Relaxed structures: Cmce Bi2TeO6(010) on Fm-3m SrO(100)

1 cell of Bi2TeO6(010) on 2 of SrO(100), with [001] along [001]; the film is strained by −4.0% and −4.2% in the plane and +4.2% along its normal. The learned potential PET-MAD placed the film on the substrate, for up to three pairs of terminations. DFT then relaxed up to 6 Å on each side of the interface, with the rest of the substrate held and the rest of the film rigid, and the same atoms of each slab alone.

The interface (12 Bi, 50 O, 14 Sr and 6 Te atoms), relaxed in r2SCAN+rVV10:
82
Lattice="3.6408 3.6408 0 -3.6408 3.6408 0 0 0 57.6" pbc="T T F"
Sr 0 0 7.217
Sr 0 3.641 7.217
O -1.822 5.457 7.287
O 1.819 5.457 7.287
O -0.001 0.001 9.768
Sr -1.82 1.822 9.767
Sr 1.821 1.822 9.767
O -0.001 3.642 9.768
Sr 0 0 12.348
O -1.82 1.82 12.348
O 1.82 1.82 12.348
Sr 0 3.641 12.348
O 0 0 14.923
Sr -1.82 1.82 14.923
Sr 1.82 1.82 14.923
O 0 3.641 14.923
Sr 0 0 17.497
O -1.82 1.82 17.497
O 1.82 1.82 17.497
Sr 0 3.641 17.497
Sr -1.808 5.468 20.048
O 0.013 0.023 20.072
O -0.015 3.625 20.071
Sr 1.812 5.455 20.064
O 1.734 5.413 22.438
Sr -0.008 3.6 22.68
Sr -3.613 3.661 22.704
O -1.738 5.543 22.976
O 0.021 0.892 24.975
O -0.857 3.543 24.965
Bi -1.773 5.384 25.264
Bi -1.426 1.952 26.26
O 0.298 2.777 27.28
O -2.489 3.698 27.315
O 2.418 3.811 28.495
O 0.163 5.158 28.52
Te 0.591 3.35 29.064
Te -3.05 3.369 29.059
O 1.031 1.547 29.586
O -1.232 2.908 29.573
O 0.908 3.736 30.878
O 0.175 6.738 30.875
Bi -1.28 1.577 32.02
Bi -1.248 5.229 32.022
O 2.371 3.404 33.273
O 0.561 5.227 33.27
O 0.553 1.59 33.466
O -1.268 3.402 33.471
Bi -3.076 3.415 34.715
Bi 0.536 3.398 34.717
O -0.916 1.879 35.845
O -1.605 4.91 35.851
O 2.3 3.412 37.145
O 0.546 5.298 37.111
Te -1.274 1.592 37.666
Te -1.276 5.233 37.666
O 0.544 1.511 38.22
O -1.197 3.414 38.179
O 1.996 4.918 39.47
O -0.912 5.557 39.473
Bi -3.1 3.397 40.614
Bi 0.573 3.409 40.617
O 2.381 3.407 41.864
O 0.55 5.225 41.867
O 0.553 1.581 42.066
O -1.268 3.41 42.061
Bi -1.256 1.595 43.309
Bi -1.284 5.219 43.312
O 0.216 3.09 44.445
O -2.737 3.7 44.439
O 2.331 3.921 45.733
O 0.031 5.27 45.748
Te -3.144 3.446 46.271
Te 0.508 3.466 46.276
O 0.953 1.647 46.834
O -1.329 3.006 46.855
O 0.84 4.065 48.037
O -0.111 6.766 48.031
Bi -1.191 1.234 49.43
Bi -0.901 5.162 49.442
O 1.851 3.149 50.368
O 0.829 5.768 50.365

The strained slab of Cmce Bi2TeO6(010) alone (12 Bi, 36 O and 6 Te atoms), relaxed in r2SCAN+rVV10:
54
Lattice="3.6408 3.6408 0 -3.6408 3.6408 0 0 0 40.32" pbc="T T F"
O 0.261 1.085 7.478
O -0.76 3.705 7.475
Bi -1.369 1.982 8.393
Bi -1.655 5.334 8.393
O 0.249 2.758 9.81
O -2.424 3.716 9.81
O 2.429 3.798 10.97
O 0.173 5.183 10.993
Te -3.041 3.387 11.558
Te 0.59 3.367 11.559
O 1.036 1.563 12.087
O -1.234 2.944 12.101
O 0.904 3.755 13.376
O 0.171 6.756 13.373
Bi -1.284 1.595 14.517
Bi -1.252 5.247 14.52
O 2.366 3.422 15.77
O 0.556 5.246 15.767
O 0.549 1.608 15.963
O -1.272 3.42 15.968
Bi -3.08 3.433 17.212
Bi 0.532 3.417 17.215
O -0.921 1.898 18.342
O -1.609 4.928 18.348
O 2.296 3.43 19.642
O 0.542 5.316 19.608
Te -1.278 1.61 20.163
Te -1.28 5.252 20.163
O 0.54 1.53 20.717
O -1.202 3.433 20.676
O 1.991 4.936 21.967
O -0.917 5.575 21.97
Bi -3.104 3.415 23.111
Bi 0.568 3.427 23.114
O 2.377 3.425 24.361
O 0.546 5.243 24.364
O 0.548 1.6 24.563
O -1.272 3.428 24.558
Bi -1.26 1.613 25.806
Bi -1.289 5.237 25.809
O 0.211 3.108 26.942
O -2.741 3.718 26.937
O 2.326 3.939 28.231
O 0.026 5.288 28.245
Te -3.148 3.464 28.769
Te 0.504 3.484 28.773
O 0.949 1.666 29.331
O -1.333 3.024 29.352
O 0.836 4.083 30.534
O -0.116 6.784 30.529
Bi -1.195 1.252 31.927
Bi -0.906 5.18 31.939
O 1.847 3.167 32.865
O 0.825 5.786 32.862
